Relaxed structures: amorphous SiO2/HfO2 with an oxide layer of 75% Ti and 25% U

Each slab has the added oxide between SiO2 below and HfO2 above. Learned potentials melted, quenched and relaxed it. DFT then relaxed only its middle, for up to 12 steps.

A slab (Hf24O114Si24Ti6U2), relaxed in r2SCAN:
170
Lattice="10.5 0 0 0 10.5 0 0 0 29" pbc="T T F"
O 4.413 2.258 5.118
O 3.94 5.146 5.169
O 2.058 3.404 5.307
O 4.41 7.723 5.423
O 5.436 10.142 5.51
O 2.868 0.084 5.579
O 1.858 6.798 5.578
O 9.622 7.086 5.627
Si 3.628 3.621 5.652
O 0.536 1.276 5.816
O 7.02 7.79 5.784
Si 4.308 0.776 5.867
Si 3.434 6.524 5.904
O 0.703 9.109 5.997
O 10.113 3.799 6.148
Si 5.616 8.594 6.074
Si 0.883 2.815 6.236
O 7.891 5.193 6.257
Si 0.564 7.515 6.254
Si 1.424 10.497 6.316
Si 8.194 6.815 6.378
Si 8.693 3.921 6.921
O 8.135 2.381 6.969
O 3.928 3.719 7.241
O 4.317 1.161 7.459
O 3.536 6.479 7.514
O 5.439 8.671 7.69
O 1.507 2.741 7.753
O 1.609 0.13 7.938
O 0.491 7.145 7.851
O 6.822 0.281 7.987
O 8.406 7.182 7.958
Si 4.563 2.6 8.196
Si 7.302 1.797 8.253
O 6.127 2.892 8.294
O 8.848 4.271 8.482
Si 1.221 1.483 8.74
O 10.111 1.719 8.766
Si 6.03 9.64 8.841
Si 9.74 7.282 8.897
Si 3.495 5.873 8.976
O 2.34 4.819 9.394
O 4.948 5.271 9.425
O 9.707 8.832 9.428
Si 9.313 2.961 9.496
O 7.943 2.104 9.702
O 3.988 2.654 9.688
O 7.182 9.167 9.927
O 4.877 10.23 9.886
O 3.206 7.135 10.01
O 1.736 1.612 10.226
O 9.981 6.425 10.27
Ti 2.479 3.282 10.418
Si 8.725 9.413 10.569
O 10.135 3.323 10.827
Si 5.453 5.175 10.971
O 9.254 0.261 11.248
O 6.426 6.454 11.169
O 6.024 3.8 11.521
Si 3.028 6.619 11.521
Si 4.586 10.369 11.508
Si 0.17 6.794 11.699
O 0.856 8.283 11.652
O 8.544 8.361 11.817
O 4.084 5.462 11.879
O 1.58 5.867 11.859
O 2.956 10.139 11.906
Ti 6.797 7.947 12.101
O 2.689 3.283 12.182
O 5.553 9.268 12.197
O 4.687 1.281 12.32
O 8.091 2.492 12.464
U 9.884 1.862 12.612
O 3.225 7.765 12.601
Si 2.076 8.921 12.566
O 1.174 1.249 13.007
O 9.863 6.368 13.039
Ti 6.538 3.306 13.268
Ti 3.093 1.502 13.392
O 0.189 3.976 13.487
Hf 2.121 4.546 13.733
O 7.974 4.762 13.796
O 6.863 7.227 13.78
Si 9.597 5.082 14.033
O 1.486 9.124 14.017
O 5.598 4.746 14.083
O 9.43 1.716 14.535
Si 6.761 5.764 14.52
O 6.486 2.145 14.643
O 2.93 3.026 14.665
O 1.99 6.2 14.74
O 3.302 0.644 14.873
O 8.254 9.962 15.175
Ti 1.33 7.852 15.359
O 9.799 5.155 15.584
O 10.025 7.873 15.68
Hf 7.855 1.319 15.843
O 7.106 6.164 15.997
U 8.051 8.172 16.093
Hf 2.829 1.91 16.538
O 6.26 8.792 16.534
O 2.227 8.609 16.622
O 1.472 3.425 16.944
O 8.669 2.601 17.115
Hf 9.855 4.309 17.458
O 4.029 3.051 17.587
O 7.334 0.533 17.691
O 1.451 0.895 17.694
O 4.154 0.537 17.818
O 4.111 5.836 17.878
O 8.537 7.996 17.99
O 8.317 5.224 18.136
O 0.876 5.65 18.106
Hf 2.672 4.558 18.24
Hf 5.745 9.71 18.347
Hf 2.354 9.647 18.378
O 3.989 8.652 18.855
Hf 8.097 1.9 19.155
O 9.922 3.134 19.207
O 0.993 8.43 19.155
O 6.315 2.784 19.339
O 6.315 8.021 19.27
Hf 4.53 1.979 19.434
Hf 7.841 6.614 19.427
Hf 4.596 6.826 19.486
Hf 0.895 1.796 19.564
O 2.604 3.078 19.67
Ti 0.878 6.753 19.66
O 9.66 0.682 19.909
O 2.534 0.42 20.011
O 5.916 0.362 19.956
O 6.154 5.639 20.027
O 2.626 5.915 19.986
O 9.714 6.116 20.092
O 0.899 1.715 21.631
O 4.4 1.713 21.629
O 7.901 1.713 21.629
O 0.899 6.966 21.639
O 4.399 6.964 21.634
O 7.904 6.962 21.637
O 0.901 4.44 21.831
O 4.4 4.439 21.83
O 7.903 4.438 21.829
O 0.902 9.688 21.828
O 4.402 9.687 21.826
O 7.905 9.686 21.829
Hf 2.652 0.302 22.114
Hf 6.154 0.3 22.113
Hf 9.653 0.302 22.116
Hf 2.651 5.554 22.122
Hf 6.152 5.551 22.12
Hf 9.652 5.554 22.123
Hf 0.901 2.966 23.217
Hf 4.401 2.964 23.215
Hf 7.902 2.964 23.215
Hf 0.902 8.218 23.221
Hf 4.402 8.217 23.218
Hf 7.904 8.216 23.219
O 2.654 1.671 23.585
O 6.152 1.672 23.583
O 9.649 1.67 23.588
O 2.65 4.112 23.645
O 6.152 4.112 23.643
O 9.652 4.111 23.645
O 2.657 6.922 23.593
O 6.149 6.923 23.588
O 9.65 6.921 23.597
O 2.651 9.364 23.641
O 6.153 9.364 23.64
O 9.654 9.363 23.644

A slab (Hf24O114Si24Ti6U2), relaxed in r2SCAN:
170
Lattice="10.5 0 0 0 10.5 0 0 0 29" pbc="T T F"
O 0.461 9.756 5.048
O 0.655 1.933 5.154
O 9.621 7.134 5.244
O 3.019 0.403 5.481
O 9.746 4.379 5.548
Si 1.363 0.512 5.658
Si 9.87 8.713 5.742
O 8.379 9.39 5.732
Si 10.28 2.947 6.138
Si 9.252 5.818 6.191
O 5.738 10.232 6.161
Si 4.124 10.233 6.538
O 7.651 5.815 6.597
O 3.642 8.702 6.599
O 8.962 2.128 6.676
O 4.944 6.432 6.675
Si 7.14 9.61 6.789
O 2.16 6.698 7.138
O 0.056 8.493 7.195
O 1.25 0.537 7.274
Si 3.674 7.267 7.31
Si 6.43 6.566 7.389
O 0.745 3.134 7.454
O 10.139 5.967 7.548
O 6.796 8.162 7.452
Si 0.728 7.141 7.79
O 7.773 0.113 7.902
O 4.055 0.388 8.032
Si 8.644 1.46 8.128
Si 0.999 1.764 8.311
O 10.06 1.321 8.949
O 6.143 5.999 8.911
O 3.961 7.389 8.905
O 7.773 2.412 9.105
O 2.234 1.882 9.306
O 0.933 7.462 9.325
Si 3.389 0.74 9.48
Si 5.189 6.892 9.894
O 4.586 1.396 10.315
O 2.636 10.037 10.313
O 2.137 5.406 10.578
O 6.066 8.086 10.58
Si 7.704 2.779 10.676
Si 1.143 6.672 10.691
O 6.232 3.429 10.905
O 8.926 3.768 11.063
O 4.615 5.98 11.082
O 10.195 6.137 11.149
Si 4.95 2.55 11.39
O 7.718 1.456 11.647
O 3.705 3.536 11.572
Si 3.365 5.105 11.594
O 1.847 7.799 11.63
Si 1.794 9.435 11.568
O 0.192 9.787 11.637
Si 9.671 4.859 12
Si 6.802 8.369 12.016
O 8.447 8.418 11.951
O 6.309 9.819 12.585
O 5.358 1.751 12.734
O 0.511 4.285 12.741
Si 9.607 9.255 12.734
Si 6.731 0.869 12.816
O 6.367 7.183 13.016
O 2.407 9.893 12.999
O 8.669 5.383 13.121
O 2.935 5.5 13.113
O 8.763 10.391 13.511
O 0.011 8.53 13.954
Hf 7.228 5.945 14.264
O 7.176 1.292 14.378
O 6.499 4.136 14.436
O 2.813 3.155 14.513
U 1.537 4.777 14.488
Ti 2.051 8.983 14.539
O 3.191 7.596 14.705
Si 8.676 0.67 15.009
O 8.472 7.526 14.984
O 10.356 0.737 15.112
O 0.091 3.541 15.231
O 0.364 6.371 15.282
Si 10.081 7.79 15.583
Hf 6.571 2.814 15.822
O 5.997 7.085 15.77
O 3.081 9.818 15.804
O 4.878 1.761 16.013
Ti 4.426 8.207 15.954
O 8.582 2.007 16.14
O 8.271 10.001 16.126
Ti 3.438 2.803 16.209
O 0.875 8.774 16.161
Ti 0.141 2.096 16.257
Ti 7.332 8.337 16.278
O 5.712 9.514 16.251
O 8.381 5.029 16.368
O 2.216 4.606 16.454
O 5.031 4.177 16.629
O 1.915 1.573 16.692
O 9.288 7.987 17.152
Hf 1.871 10.028 17.503
O 3.956 8.24 17.729
O 7.03 3.204 17.915
O 0.007 0.446 18.049
O 0.02 3.192 17.987
O 3.369 3.194 18.172
U 8.686 4.583 18.155
O 7.026 8.519 18.153
O 6.997 0.574 18.303
O 6.754 5.728 18.342
O 0.06 5.781 18.273
Hf 8.738 9.953 18.323
O 3.549 0.348 18.37
Ti 5.133 4.587 18.378
O 3.572 5.721 18.415
Hf 5.316 9.888 18.399
Hf 1.797 4.64 18.491
O 1.624 8.482 19.029
Hf 0.013 7.312 19.627
Hf 3.504 7.33 19.623
Hf 0.102 1.946 19.689
Hf 3.45 1.931 19.717
Hf 6.951 2.068 19.679
Hf 6.908 7.208 19.735
O 5.263 3.287 19.767
O 8.722 3.396 19.796
O 8.992 8.636 19.786
O 5.198 8.567 19.919
O 1.677 3.282 19.985
O 5.274 0.789 20.146
O 8.797 0.837 20.072
O 8.7 6.08 20.073
O 1.708 0.77 20.155
O 1.764 6.111 20.157
O 5.216 6.077 20.211
O 3.492 1.952 21.806
O 6.994 1.954 21.806
O 10.495 1.951 21.808
O 3.495 7.203 21.804
O 6.998 7.204 21.803
O 10.498 7.204 21.802
O 3.495 4.676 22.001
O 6.993 4.676 22.001
O 10.492 4.676 22.003
O 3.494 9.925 21.999
O 6.997 9.928 22
O 10.494 9.924 22.002
Hf 1.744 0.54 22.29
Hf 5.245 0.54 22.288
Hf 8.746 0.541 22.291
Hf 1.744 5.79 22.286
Hf 5.244 5.791 22.287
Hf 8.742 5.79 22.288
Hf 3.494 3.203 23.391
Hf 6.992 3.203 23.39
Hf 10.493 3.204 23.392
Hf 3.494 8.454 23.388
Hf 6.995 8.454 23.388
Hf 10.494 8.451 23.39
O 1.744 1.908 23.763
O 5.244 1.907 23.761
O 8.745 1.909 23.763
O 1.744 4.349 23.814
O 5.244 4.349 23.815
O 8.74 4.349 23.817
O 1.744 7.158 23.757
O 5.247 7.159 23.758
O 8.745 7.158 23.759
O 1.745 9.599 23.816
O 5.244 9.6 23.813
O 8.744 9.6 23.817

A slab (Hf24O114Si24Ti6U2), relaxed in r2SCAN:
170
Lattice="10.5 0 0 0 10.5 0 0 0 30" pbc="T T F"
O 3.448 8.718 5.498
O 6.03 9.548 5.628
O 0.634 7.739 5.653
O 8.596 8.468 5.986
O 4.009 0.845 6.094
Si 2.166 7.961 6.224
Si 4.506 9.771 6.209
O 7.993 0.663 6.259
O 9.42 3.087 6.378
O 2.666 6.396 6.45
Si 7.485 9.611 6.401
O 9.349 5.873 6.469
Si 9.773 7.464 6.542
O 10.472 0.589 6.644
O 3.148 3.468 6.562
Si 9.185 1.55 6.937
Si 3.411 1.947 7.157
Si 9.834 4.478 7.183
Si 2.521 4.906 7.158
O 0.948 4.583 7.332
O 1.863 9.152 7.338
Si 1.078 0.036 7.699
O 2.069 1.305 7.815
O 4.611 9.432 7.807
O 7.209 9.273 7.963
O 10.144 7.732 8.119
O 8.902 1.745 8.538
O 4.399 2.02 8.454
O 3.348 5.159 8.515
O 9.188 4.302 8.672
Si 5.838 8.989 8.761
O 0.243 10.16 9.039
O 5.655 7.423 9.15
Si 10.211 8.685 9.443
Si 9.266 2.961 9.589
Si 3.811 1.981 10.037
O 0.268 2.644 10.149
Si 3.275 5.002 10.136
O 8.755 9.053 10.058
O 5.728 9.868 10.064
O 2.452 1.081 10.431
O 3.307 3.438 10.473
O 7.315 5.804 10.628
Si 5.895 6.631 10.563
O 4.617 5.649 10.737
O 0.632 8.223 10.732
O 8.273 3.328 10.832
O 1.888 5.574 10.798
O 5.116 1.637 10.949
Si 0.971 1.494 11.076
Si 5.946 0.301 11.317
O 10.244 0.409 11.342
Si 8.912 9.972 11.395
Si 8.239 4.816 11.55
O 7.579 0.358 11.618
O 9.844 5.2 11.654
O 5.854 7.715 11.736
Si 0.897 5.455 12.091
Si 0.382 8.402 12.369
O 9.318 8.838 12.499
O 1.245 1.912 12.608
O 5.41 10.217 12.717
O 0.773 6.899 12.931
O 7.569 4.848 13.031
O 1.63 4.534 13.196
Ti 5.071 8.267 13.313
O 3.434 7.721 13.423
O 6.98 2.122 13.532
O 1.194 9.274 13.478
O 6.279 7.008 14.24
O 9.45 0.873 14.274
O 7.58 9.315 14.294
U 6.856 0.574 14.392
U 0.83 0.93 14.435
Si 7.135 5.586 14.412
O 2.854 1.112 14.72
Hf 1.956 7.378 14.886
O 5.012 9.34 14.91
Ti 1.961 4.264 14.998
O 8.449 6.299 15.11
O 3.279 5.81 15.238
O 0.891 2.844 15.288
O 5.39 1.642 15.428
O 6.251 4.758 15.472
O 0.816 5.602 15.537
Si 3.848 1.761 15.848
Hf 7.291 8.045 15.908
O 0.191 7.951 16.012
O 3.496 3.34 16.064
O 2.875 8.439 16.284
O 0.729 0.023 16.354
Ti 9.782 5.932 16.641
Ti 4.496 9.046 16.645
O 6.447 9.927 16.636
Hf 4.694 5.426 16.657
O 5.46 7.392 16.717
O 8.764 9.579 16.743
Si 10.361 9.276 16.895
O 3.702 0.647 17.092
O 9.23 4.326 17.112
O 8.263 7.08 17.399
Ti 7.518 0.199 17.97
O 8.51 1.65 18.002
O 3.204 5.595 17.956
O 0.087 6.267 18.345
O 0.002 8.967 18.533
O 5.965 1.14 18.657
O 0.552 2.48 18.691
O 5.643 5.423 18.708
O 4.687 9.197 18.689
Hf 9.211 3.326 18.84
Ti 3.96 0.472 18.917
Hf 8.873 7.529 19.208
O 7.671 9.418 19.315
O 3.716 2.184 19.605
O 8.727 5.425 19.663
O 2.352 0.105 19.796
Hf 3.683 5.682 19.807
O 7.388 3.288 19.984
Hf 0.64 5.652 20.218
O 2.159 7.017 20.19
Hf 5.713 2.235 20.322
Hf 1.555 2.313 20.272
O 2.234 4.299 20.265
Hf 6.788 5.311 20.314
Hf 5.931 8.843 20.3
Hf 1.002 9.231 20.318
O 7.303 7.299 20.448
O 5.088 0.241 20.824
O 10.449 0.289 20.833
O 10.31 3.71 20.754
O 5.001 4.092 20.839
O 4.829 7.212 20.792
O 10.199 7.489 20.807
O 0.952 2.088 22.44
O 6.202 2.078 22.441
O 0.954 5.576 22.435
O 6.203 5.58 22.438
O 0.954 9.079 22.439
O 6.204 9.074 22.441
O 3.676 2.077 22.634
O 8.925 2.082 22.631
O 3.678 5.577 22.631
O 8.928 5.58 22.628
O 3.678 9.076 22.631
O 8.93 9.083 22.634
Hf 4.793 0.327 22.925
Hf 10.042 0.333 22.924
Hf 4.793 3.829 22.924
Hf 10.045 3.831 22.922
Hf 4.796 7.327 22.924
Hf 10.045 7.329 22.919
Hf 2.208 2.079 24.023
Hf 7.458 2.079 24.024
Hf 2.209 5.577 24.02
Hf 7.462 5.578 24.021
Hf 2.209 9.076 24.022
Hf 7.46 9.077 24.023
O 0.916 0.335 24.393
O 3.356 0.326 24.447
O 6.165 0.328 24.394
O 8.606 0.331 24.449
O 0.917 3.835 24.397
O 3.358 3.828 24.448
O 6.168 3.832 24.394
O 8.609 3.83 24.447
O 0.918 7.328 24.391
O 3.358 7.327 24.448
O 6.168 7.329 24.398
O 8.61 7.328 24.444

A slab (Hf24O114Si24Ti6U2), relaxed in r2SCAN:
170
Lattice="10.5 0 0 0 10.5 0 0 0 29" pbc="T T F"
O 6.463 9.793 5.108
O 0.962 0.732 5.161
O 8.982 10.395 5.169
O 8.366 7.775 5.346
O 3.79 0.089 5.389
O 9.45 2.54 5.41
O 7.145 3.904 5.489
O 9.337 5.275 5.719
Si 7.912 9.303 5.687
Si 9.97 1.032 5.769
O 4.889 5.607 5.792
O 4.597 8.189 5.836
Si 5.062 9.721 5.946
Si 2.286 0.317 6.025
O 4.737 3.018 6.032
Si 8.681 3.822 6.056
Si 5.747 4.28 6.223
Si 9.066 6.73 6.4
Si 4.341 6.861 6.697
O 0.046 7.358 6.731
O 1.889 9.407 6.737
O 2.49 1.681 6.899
O 2.732 6.909 7.042
Si 3.699 2.698 7.221
Si 1.471 7.931 7.294
O 7.829 9.237 7.32
O 9.979 0.842 7.385
O 5.452 10.163 7.485
O 8.748 3.639 7.676
O 8.011 6.479 7.66
O 3.157 4.156 7.762
O 6.177 4.528 7.774
O 5.326 6.929 8.006
O 4.516 2.015 8.44
O 0.675 4.201 8.4
Si 6.609 5.971 8.381
Si 6.807 9.943 8.375
O 7.686 0.732 8.862
Si 9.332 0.872 8.856
O 1.182 8.158 8.897
Si 9.71 3.728 8.983
Si 2.158 4.253 9.056
O 9.732 2.236 9.571
O 6.865 8.851 9.591
O 10.161 10.267 9.656
O 2.543 2.916 9.921
Si 3.968 2.135 9.956
O 2.34 5.516 10.043
O 6.714 5.88 9.953
Si 0.367 8.893 10.095
O 9.168 4.582 10.269
O 9.485 8.049 10.479
O 3.643 0.69 10.655
O 5.117 2.925 10.776
Si 7.965 8.56 10.775
O 1.474 9.254 11.273
Si 6.137 6.277 11.4
O 4.618 6.824 11.409
Ti 3.049 5.907 11.708
O 7.209 7.465 11.8
O 7.875 9.829 11.759
O 0.217 3.27 11.855
Si 9.447 4.303 11.869
Ti 2.67 0.013 12.001
Si 5.134 3.67 12.219
O 6.188 4.91 12.274
O 3.673 4.355 12.387
O 9.885 5.642 12.637
O 1.691 1.314 12.65
O 8.356 3.566 12.863
O 2.046 6.567 13.021
Si 0.737 2.522 13.185
O 5.414 2.503 13.298
Ti 7.227 9.061 13.319
O 4.016 0.111 13.413
O 5.721 8.155 13.891
Si 5.238 1.056 13.981
O 8.701 8.428 14.017
O 6.696 0.278 14.085
O 1.468 3.695 14.073
O 10.057 1.973 14.154
Hf 0.612 5.802 14.205
Ti 8.646 3.111 14.633
O 9.655 4.425 15.266
O 4.745 5.812 15.383
O 7.437 6.658 15.429
O 0.115 7.333 15.498
O 5.002 1.239 15.58
O 7.05 3.985 15.579
O 1.957 1.372 15.773
U 4.952 7.555 15.751
Ti 8.846 7.885 15.796
O 1.716 5.45 15.906
O 2.843 8.535 16.026
Hf 1.531 3.3 16.145
Hf 3.361 0.097 16.171
Ti 6.966 0.383 16.242
O 8.193 1.774 16.246
O 5.297 9.341 16.255
O 8.064 9.422 16.329
O 3.241 3.579 16.975
U 7.317 5.276 16.961
Hf 1.744 7.085 17.095
O 8.795 6.755 17.58
O 6.13 7.013 17.598
O 0.14 3.158 17.69
O 3.703 6.799 17.908
O 3.642 0.484 17.998
O 6.571 0.471 17.965
O 0.561 8.389 18.025
O 9.674 0.189 18.233
O 5.644 4.245 18.185
Hf 8.971 2.002 18.314
O 8.182 4.025 18.42
Hf 3.548 4.71 18.522
O 1.641 5.494 18.561
Si 0.19 9.665 18.955
O 2.371 3.083 19.479
Hf 0.544 4.03 19.542
Hf 5.439 7.377 19.466
O 1.463 10.442 19.502
Hf 8.725 7.25 19.598
O 7.159 8.678 19.608
Hf 3 1.152 19.681
O 7.43 2.007 19.758
O 7.106 5.994 19.789
Hf 6.48 0.127 19.894
Hf 6.628 3.888 19.883
O 10.01 2.388 20.079
O 9.913 5.669 20.149
O 9.821 8.95 20.145
O 4.799 9.304 20.105
O 4.872 1.955 20.175
O 4.643 5.572 20.157
O 3.188 0.416 21.787
O 8.441 0.421 21.773
O 3.189 3.905 21.794
O 8.442 3.917 21.773
O 3.191 7.403 21.787
O 8.444 7.415 21.771
O 0.466 0.417 21.983
O 5.712 0.417 21.971
O 0.467 3.916 21.986
O 5.714 3.915 21.977
O 0.47 7.418 21.978
O 5.715 7.413 21.967
Hf 4.594 2.165 22.273
Hf 9.851 2.167 22.265
Hf 4.597 5.663 22.272
Hf 9.852 5.668 22.261
Hf 4.599 9.164 22.264
Hf 9.854 9.167 22.262
Hf 1.934 0.413 23.374
Hf 7.182 0.418 23.356
Hf 1.932 3.912 23.378
Hf 7.186 3.918 23.358
Hf 1.934 7.413 23.372
Hf 7.185 7.417 23.353
O 8.473 2.171 23.73
O 3.224 5.662 23.746
O 8.474 5.671 23.725
O 3.226 9.159 23.735
O 8.473 9.168 23.723
O 0.782 2.165 23.802
O 3.225 2.158 23.751
O 6.034 2.167 23.792
O 0.781 5.668 23.798
O 6.034 5.67 23.792
O 0.783 9.165 23.799
O 6.034 9.167 23.786

A slab (Hf24O114Si24Ti6U2), relaxed in r2SCAN:
170
Lattice="10.5 0 0 0 10.5 0 0 0 29" pbc="T T F"
O 3.967 4.629 5.091
O 3.258 1.998 5.327
O 1.226 3.705 5.383
O 4.621 7.228 5.424
Si 2.859 3.557 5.686
O 6.643 5.344 5.754
Si 5.016 5.669 5.838
O 9.304 4.615 6.134
O 6.356 9.007 6.089
O 3.869 9.921 6.143
O 9.648 1.973 6.155
O 8.404 7.239 6.192
O 8.76 9.915 6.316
Si 10.417 3.417 6.365
Si 4.815 8.59 6.358
Si 8.084 5.656 6.519
Si 3.644 0.997 6.573
Si 7.81 8.662 6.721
Si 8.967 0.831 7.104
O 5.014 1.647 7.162
O 2.965 3.715 7.298
O 4.716 5.544 7.416
O 2.458 1.23 7.715
O 7.546 1.38 7.662
O 0.539 3.223 7.884
O 4.599 8.04 7.888
O 8.011 5.58 8.148
O 2.336 6.853 8.072
Si 2.073 2.758 8.25
Si 6.07 1.26 8.309
Si 3.93 6.607 8.314
O 9.85 0.458 8.398
O 7.625 8.585 8.354
O 5.637 10.237 8.677
O 10.43 6.488 8.872
O 0.984 8.976 8.963
Si 1.223 7.389 9.139
Si 9.068 5.761 9.391
Si 6.7 9.306 9.48
Si 0.241 10.264 9.54
O 5.809 2.219 9.559
O 2.429 2.964 9.815
O 4.171 6.223 9.852
O 9.505 4.344 10.065
O 1.296 0.778 10.155
O 6.149 8.111 10.397
O 7.409 10.363 10.502
O 8.343 6.621 10.562
O 1.634 7.158 10.682
O 9.852 9.84 10.83
Si 2.262 1.783 10.93
O 9.022 1.865 11.017
Si 5.877 2.894 11.004
O 7.206 3.79 11.008
O 3.652 0.97 11.231
Si 8.774 3.46 11.212
O 4.572 3.791 11.331
Si 8.69 0.32 11.381
Si 7.08 7.194 11.373
Ti 4.441 5.588 11.487
O 3.139 9.025 11.822
O 6.083 6.075 11.976
Si 2.287 7.664 12.054
O 6 1.852 12.254
O 1.636 2.237 12.353
Si 3.91 10.317 12.358
O 3.253 6.466 12.585
O 7.567 8.095 12.617
O 9.217 3.871 12.699
O 5.418 9.911 12.742
O 8.591 0.153 13.01
O 1.164 8.093 13.121
O 3.438 0.568 13.781
Ti 6.679 9.088 13.837
O 3.744 3.15 14.061
U 5.407 1.93 14.228
O 6.711 3.441 14.163
Hf 1.781 1.771 14.258
Ti 9.269 3.908 14.52
O 10.18 1.914 14.58
Si 1.442 8.698 14.609
O 0.988 10.302 14.647
O 6.722 0.522 14.836
O 0.292 4.664 14.85
O 5.645 7.985 14.758
O 2.994 8.478 15.009
U 9.16 0.204 15.09
O 8.264 9.013 15.052
O 8.185 5.397 15.16
O 2.704 5.794 15.439
O 5.146 5.395 15.538
Ti 4.198 7.182 15.576
O 0.463 7.896 15.571
Ti 3.558 4.206 15.735
Ti 6.814 4.487 15.779
O 2.094 2.871 15.97
O 8.402 3.029 16.046
O 5.171 2.829 16.149
Hf 0.671 6.061 16.293
O 9.388 10.102 16.957
O 4.423 7.573 17.329
O 3.525 4.268 17.659
O 6.862 4.346 17.708
O 0.037 4.372 17.671
O 9.818 6.875 17.667
O 1.85 6.207 17.829
O 10.455 1.87 17.931
O 6.957 1.83 18.007
O 6.834 7.081 17.988
O 3.416 1.741 18.077
Hf 1.685 3.015 18.136
Hf 8.749 3.108 18.084
Hf 8.516 8.293 18.175
O 6.675 9.382 18.195
Hf 5.162 2.946 18.291
Si 5.456 8.2 18.479
O 4.521 9.436 19.117
O 1.528 9.878 19.052
Hf 0.067 5.823 19.327
Hf 3.193 5.788 19.311
Hf 7.023 0.503 19.449
Hf 10.468 0.482 19.426
Hf 6.917 5.628 19.421
Hf 3.216 0.317 19.479
O 8.714 4.595 19.477
O 8.806 9.789 19.513
O 1.748 4.412 19.649
O 5.142 4.531 19.586
O 5.202 7.132 19.797
O 5.23 1.621 19.896
O 1.602 1.813 19.912
O 8.657 1.824 19.856
O 8.647 7.13 19.884
O 1.657 7.019 20.014
O 3.41 0.647 21.544
O 6.907 0.649 21.542
O 10.406 0.646 21.539
O 3.41 5.897 21.542
O 6.903 5.897 21.544
O 10.408 5.896 21.539
O 3.411 3.174 21.735
O 6.905 3.175 21.736
O 10.41 3.172 21.734
O 3.411 8.423 21.735
O 6.906 8.425 21.733
O 10.408 8.424 21.734
Hf 1.66 2.058 22.022
Hf 5.158 2.057 22.026
Hf 8.657 2.058 22.023
Hf 1.659 7.309 22.021
Hf 5.159 7.307 22.024
Hf 8.657 7.309 22.023
Hf 3.41 4.643 23.125
Hf 6.907 4.643 23.128
Hf 10.41 4.644 23.122
Hf 3.411 9.893 23.126
Hf 6.909 9.894 23.126
Hf 10.409 9.896 23.123
O 1.655 0.689 23.496
O 5.162 0.687 23.502
O 8.661 0.688 23.498
O 1.661 3.495 23.549
O 8.658 3.494 23.549
O 1.656 5.938 23.492
O 5.158 5.936 23.5
O 8.66 5.935 23.493
O 1.661 8.748 23.547
O 8.658 8.746 23.549
O 5.157 3.493 23.557
O 5.159 8.745 23.553
